Relaxed structures from a DFT study of interstitial O next to interstitial O in HfO2 (P21/c)

They can include metastable forms, forms that only their symmetry keeps from distorting, and reference structures, such as a clean host or a free molecule. Many lattices were held, and may come from another functional. Learned potentials proposed many of the starting structures, and made any amorphous part.

A supercell with the defect (48 Hf and 98 O atoms, charge +1, net moment 1 μB), relaxed in HSE06:
146
Lattice="-4.2489 10.3633 -5.2169 4.2489 10.3633 5.2169 11.0918 -5.1816 -5.2374" pbc="T T T"
Hf 7.513 5.425 -8.882
O 6.08 6.554 -7.917
O 6.599 3.898 -7.708
O 6.667 9.043 -7.74
O 8.47 6.023 -7.079
O 8.456 0.81 -7.007
O 3.343 6.045 -7.032
O 8.476 11.234 -7.033
Hf 5.096 10.152 -6.757
Hf 5.037 4.966 -6.713
Hf 7.332 2.391 -6.321
Hf 2.217 7.573 -6.334
Hf 7.31 7.561 -6.317
O 9.037 8.63 -6.062
O 9.019 -1.729 -6.038
O 3.881 3.47 -6.011
O 3.924 8.642 -6.033
O -1.235 8.699 -5.951
O 8.973 3.601 -5.916
O 5.757 1.269 -5.363
O 10.837 1.308 -5.374
O 0.653 6.435 -5.357
O 10.844 -3.914 -5.338
O 5.74 6.434 -5.326
O 10.858 6.455 -5.333
O 0.67 11.613 -5.342
O 5.735 11.616 -5.342
O 10.868 11.631 -5.349
O 6.201 3.916 -5.102
O 1.122 9.086 -5.11
O 6.229 9.096 -5.125
O -1.896 11.415 -4.627
O 8.062 6.882 -4.453
O 8.063 1.728 -4.443
O 2.941 6.885 -4.425
O 2.944 12.072 -4.415
O 8.037 12.079 -4.437
Hf 9.745 -2.331 -4.159
Hf -0.357 7.851 -4.206
Hf 9.734 13.158 -4.152
Hf 4.658 2.782 -4.145
Hf 9.774 2.82 -4.123
Hf 4.655 7.977 -4.141
Hf 9.754 7.995 -4.145
O -2.532 12.599 -4.06
Hf -0.441 13.191 -4.107
Hf 4.653 13.169 -4.142
Hf 6.88 0.229 -3.718
Hf 11.999 0.238 -3.718
Hf 1.81 5.355 -3.694
Hf 6.871 5.388 -3.695
Hf 12.002 5.405 -3.687
Hf 11.984 10.542 -3.704
Hf 1.76 10.577 -3.707
Hf 6.864 10.575 -3.709
Hf 6.871 15.766 -3.715
O 8.589 -0.856 -3.422
O 3.486 4.267 -3.381
O 8.577 4.297 -3.382
O -1.845 9.322 -3.363
O 3.456 9.474 -3.416
O 8.589 9.497 -3.435
O 3.468 14.663 -3.411
O 8.584 14.682 -3.425
O -2.058 8.084 -2.819
O 5.319 1.325 -2.745
O 10.428 1.339 -2.736
O 0.253 6.45 -2.745
O 5.299 6.503 -2.721
O 10.424 6.523 -2.738
O 0.155 11.683 -2.717
O 5.298 11.689 -2.73
O 10.444 11.719 -2.75
O 5.308 16.886 -2.741
O 5.784 -1.323 -2.508
O 0.695 3.799 -2.491
O 5.793 3.841 -2.485
O 10.901 3.855 -2.509
O 0.561 9.023 -2.52
O 5.777 9.026 -2.518
O 10.891 9.032 -2.515
O 0.679 14.198 -2.497
O 5.78 14.209 -2.511
O 2.547 0.939 -1.924
O 2.536 16.46 -1.861
O 7.632 0.881 -1.829
O 2.513 6.028 -1.788
O 7.623 6.072 -1.83
O 12.73 6.05 -1.813
O 2.477 11.225 -1.815
O 7.625 11.248 -1.847
Hf 4.223 15.323 -1.555
Hf 4.21 -0.206 -1.547
Hf 4.226 4.946 -1.507
Hf -0.891 4.962 -1.522
Hf 9.327 4.971 -1.53
Hf 4.211 10.144 -1.539
Hf 9.332 10.158 -1.543
Hf -0.898 15.349 -1.526
Hf -0.858 10.217 -1.427
Hf 1.326 2.37 -1.095
Hf 6.458 2.365 -1.093
Hf 11.547 2.379 -1.099
Hf 1.328 7.553 -1.098
Hf 6.44 7.558 -1.098
Hf 11.55 7.561 -1.096
Hf 6.434 12.726 -1.101
Hf 1.348 12.755 -1.077
Hf 1.324 17.919 -1.108
O 3.044 3.407 -0.766
O 8.153 3.475 -0.79
O 13.267 3.453 -0.826
O 3.03 8.648 -0.814
O 8.15 8.667 -0.814
O 3.043 13.839 -0.8
O 4.874 6.436 -0.114
O 9.988 6.443 -0.13
O 4.863 11.618 -0.123
O 5.34 3.918 0.127
O 10.469 3.926 0.099
O 0.203 3.994 0.087
O 0.249 9.134 0.118
O 5.341 9.101 0.093
O 10.464 9.115 0.096
O 0.239 14.286 0.119
O 5.354 14.285 0.108
O 0.214 19.467 0.136
O 7.204 12.045 0.742
O 2.168 17.097 0.663
O 2.047 6.942 0.796
O 7.196 6.889 0.763
O 12.289 6.917 0.793
O 2.074 12.084 0.8
Hf 3.785 7.992 1.072
Hf 8.901 7.99 1.065
Hf 3.796 13.161 1.087
Hf 6.016 5.413 1.511
Hf 6.01 10.58 1.503
O 2.695 4.438 1.773
O 2.618 9.495 1.812
O 7.703 9.451 1.821
O 2.617 14.647 1.827
O 4.457 6.531 2.497
O 4.435 11.681 2.501
O 4.924 9.035 2.721
Hf 3.351 10.138 3.689
